Relaxed structures: P63/mmc C(0001) on Fm-3m K2S(111)

13 cells of C(0001) on 3 of K2S(111), with [7-5-20] along [1-21]; the film is strained by +1.9% and +1.9% in the plane and +0.4% along its normal. The learned potential PET-MAD placed the film on the substrate, for up to three pairs of terminations. DFT then relaxed up to 6 Å on each side of the interface, with the rest of the substrate held and the rest of the film rigid, and the same atoms of each slab alone.

The strained slab of P63/mmc C(0001) alone (C104), relaxed in r2SCAN+rVV10:
104
Lattice="0 9.0208 0 -7.8122 -4.5104 0 0 0 24" pbc="T T F"
C -5.488 -2.465 6.979
C -6.887 -2.114 6.979
C -3.084 -1.769 6.978
C -4.484 -1.421 6.978
C -7.292 -0.73 6.978
C -2.079 -0.727 6.981
C -4.887 -0.036 6.978
C -6.287 0.313 6.979
C -2.483 0.658 6.978
C -3.882 1.008 6.979
C -0.079 1.352 6.978
C -6.689 1.699 6.978
C -1.479 1.701 6.979
C -4.286 2.393 6.979
C -5.686 2.743 6.978
C -1.881 3.087 6.978
C -3.281 3.435 6.979
C -6.087 4.128 6.979
C -0.879 4.133 6.979
C -7.487 4.477 6.979
C -3.684 4.82 6.979
C -5.083 5.171 6.979
C -1.282 5.517 6.978
C -2.682 5.866 6.978
C -0.276 6.559 6.979
C -0.68 7.944 6.979
C -6.597 -3.53 10.362
C -7 -2.144 10.363
C -4.597 -1.45 10.364
C -5.997 -1.1 10.366
C -2.191 -0.759 10.363
C -3.591 -0.409 10.361
C -6.399 0.286 10.364
C -1.187 0.286 10.364
C -7.799 0.631 10.364
C -3.994 0.976 10.365
C -5.393 1.327 10.364
C -1.592 1.671 10.363
C -2.992 2.021 10.365
C -5.799 2.713 10.365
C -0.588 2.713 10.364
C -7.199 3.061 10.366
C -3.398 3.405 10.361
C -4.796 3.757 10.363
C -0.991 4.098 10.367
C -7.599 4.447 10.366
C -2.392 4.449 10.363
C -5.197 5.142 10.364
C -2.793 5.835 10.365
C -4.192 6.185 10.367
C -0.39 6.527 10.361
C -1.789 6.876 10.364
C -5.482 -2.468 13.748
C -6.885 -2.121 13.747
C -3.079 -1.774 13.748
C -4.481 -1.427 13.747
C -7.285 -0.733 13.748
C -2.077 -0.733 13.747
C -4.882 -0.04 13.748
C -6.284 0.307 13.747
C -2.478 0.654 13.748
C -3.88 1.001 13.747
C -0.074 1.348 13.748
C -6.684 1.695 13.748
C -1.476 1.695 13.747
C -4.281 2.389 13.748
C -5.683 2.736 13.747
C -1.877 3.083 13.748
C -3.279 3.43 13.747
C -6.084 4.124 13.748
C -0.875 4.124 13.747
C -7.486 4.471 13.747
C -3.68 4.818 13.748
C -5.082 5.165 13.747
C -1.276 5.512 13.748
C -2.678 5.859 13.747
C -0.274 6.553 13.747
C -0.675 7.94 13.748
C -6.473 -3.507 17.277
C -6.873 -2.119 17.277
C -4.47 -1.425 17.277
C -5.872 -1.078 17.277
C -2.066 -0.731 17.277
C -3.468 -0.384 17.277
C -6.272 0.309 17.277
C -1.064 0.31 17.277
C -7.675 0.656 17.277
C -3.869 1.003 17.277
C -5.271 1.35 17.277
C -1.465 1.697 17.277
C -2.867 2.044 17.277
C -5.672 2.738 17.277
C -0.463 2.738 17.277
C -7.074 3.085 17.277
C -3.268 3.432 17.277
C -4.67 3.779 17.277
C -0.864 4.126 17.277
C -7.474 4.473 17.277
C -2.266 4.473 17.277
C -5.071 5.167 17.277
C -2.667 5.861 17.277
C -4.069 6.208 17.277
C -0.263 6.555 17.277
C -1.665 6.902 17.277
